Crystal record: Na2GeBr3Cl (Amm2)

This crystal was built from Na2SnBr4 (Cmmm; itself a constructed crystal) by replacing Sn by Ge, then replacing 25% of the Br by Cl in an ordered pattern.

How was it computed?
The geometry is from HSE06 (our DFT code, 420 eV cutoff) under symmetry constraints. Values from r2SCAN (our DFT code) follow a separate relaxation.

Computing times, on virtual CPUs of a shared AMD EPYC server
Method | k-points | One run
HSE06 (our DFT code) | 4×4×7 | 86 s on 2 CPUs
r2SCAN (our DFT code) | 4×4×7 | 56 s on 1 CPU
revTPSS (VASP) | 4×4×7 | not given
HISS (our DFT code) | 3×3×4 | 77 s on 1 CPU
One run is the wall time to compute the 7-atom cell from scratch, at fixed geometry with those k-points, plus any analysis of its bands, orbitals and charges, which differs between methods. Semilocal runs correct the energies, forces and stresses of HISS (our DFT code) for a coarse k-mesh, and a single run's time leaves them out.

A machine-learned potential finds that this structure, once disturbed, distorts and gains at least 5 meV per atom. The formation energy's elemental references include the Br2 molecule.

Where are the atoms?
The crystal is orthorhombic (Amm2). Its primitive cell in JSON:
{"lattice_angstrom": [[4.3087, -5.8249, 0.0], [4.3087, 5.8249, 0.0], [0.0, 0.0, 4.11]], "species": ["Na", "Na", "Cl", "Br", "Br", "Br", "Ge"], "fractional": [[0.0053, 0.4821, 0.0], [0.4821, 0.0053, 0.0], [0.2921, 0.2921, 0.0], [0.726, 0.726, 0.0], [0.7374, 0.2543, 0.5], [0.2543, 0.7374, 0.5], [0.5028, 0.5028, 0.5]]}

What is known of its stability?
At 0 K, HSE06 finds it unstable, with imaginary vibration at the zone centre (down to 87i cm⁻¹), though local-orbital LDA in the program SIESTA finds no imaginary vibration at the zone centre.

What does the calculation predict?
Method | Band gap (eV) | Formation energy (eV/atom) | Volume per atom (Å³) | Harmonic-mean hole mass (m_e)
HSE06 | 3.57 | −1.307 | 29.47 | n/a
r2SCAN | 3.04 | −1.414 | 28.62 | 1.51

In HSE06 the gap is indirect. Local-orbital LDA in the program SIESTA disagrees on the volume per atom, giving 25.66 Å³. TM in the program VASP has no result, as its relaxation didn't settle in 14 steps.